Crystal record: Be2CuAlTe4 (I-42m)

Be2CuAlTe4 was modelled from Be2CuGaTe4 (I-42m; itself a constructed crystal) by replacing Ga by Al.

How was it computed?
The geometry is from HSE06 (VASP, 500 eV cutoff) under symmetry constraints. Single-point runs followed with MS2 (GPAW). Values from r2SCAN (VASP) and the machine-learned potential SevenNet-l3i5 follow a separate relaxation.

Computing times, on virtual CPUs of a shared AMD EPYC server
Method | k-points | One run
HSE06 (VASP) | 2×2×2 | not given
r2SCAN (VASP) | 6×6×6 | not given
MS2 (GPAW) | 6×6×6 | 4 min on 2 CPUs
TASK (GPAW) | 6×6×6 | 3.9 min on 2 CPUs
DD-r2SCANH (VASP) | 4×4×4 | not given
SevenNet-l3i5 | n/a | under 1 s on 1 CPU
One run is the wall time to compute the 8-atom cell from scratch, at fixed geometry with those k-points, plus any analysis of its bands, orbitals and charges, which differs between methods. One run of DD-r2SCANH (VASP) leaves out the run for its permittivity. Semilocal runs correct the energies, forces and stresses of HSE06 (VASP) for a coarse k-mesh, and a single run's time leaves them out.

Spin-orbit coupling is left out of the properties listed below, though the crystal holds Te. The HSE06 k-mesh is coarse, which can put its gap about 0.1 eV off.

Where are the atoms?
The crystal is tetragonal (I-42m). Its primitive cell in POSCAR format:
Be2CuAlTe4
1.0
-2.9131 2.9131 5.8696
2.9131 -2.9131 5.8696
2.9131 2.9131 -5.8696
Be Cu Al Te
2 1 1 4
Direct
0.25 0.75 0.5
0.75 0.25 0.5
0 0 0
0.5 0.5 0
0.8873 0.3808 0
0.6192 0.6192 0.5065
0.3808 0.8873 0
0.1127 0.1127 0.4935

Be has 4 Te at 2.47 Å; Al has 4 Te at 2.61 Å; Cu has 4 Te at 2.57 Å.

What does the calculation predict?
Property | HSE06 | r2SCAN | SevenNet-l3i5 | MS2
Band gap (eV) | 2.37 | 1.87 | n/a | 1.77
Formation energy (eV/atom) | −0.484 | −0.431 | −0.347 | n/a
Volume per atom (Å³) | 24.91 | 25.03 | 25.67 | n/a
Bulk modulus (GPa) | 56 | 58 | 46 | n/a
Harmonic-mean electron mass (m_e) | n/a | 0.410 | n/a | 0.385
Harmonic-mean hole mass (m_e) | n/a | 0.33 | n/a | 0.35

In HSE06 the gap is indirect; the conduction edge is mainly Al s and Te p.

What is known of its stability?
At 0 K, PBEsol in the program VASP finds no imaginary vibration at the zone centre.